Relaxed surfaces of AlSiTe (R-3m)

Miller indices refer to the conventional cell with roughly a = 4.0 Å, c = 34.4 Å. A slab's termination, or an adsorbate's site, needn't be the most stable one. Unless it was free, the lattice is the bulk crystal's, which may come from another functional.

A (0001) slab (2 Al, 2 Si and 2 Te atoms), relaxed in r2SCAN+rVV10:
6
Lattice="3.9935 0 0 -1.9967 3.4585 0 0 0 22.4446" pbc="T T F"
Te 0 0 7.134
Al 1.997 1.153 8.424
Si 1.997 1.153 10.856
Si 0 2.306 11.589
Al 0 2.306 14.02
Te 0 0 15.311
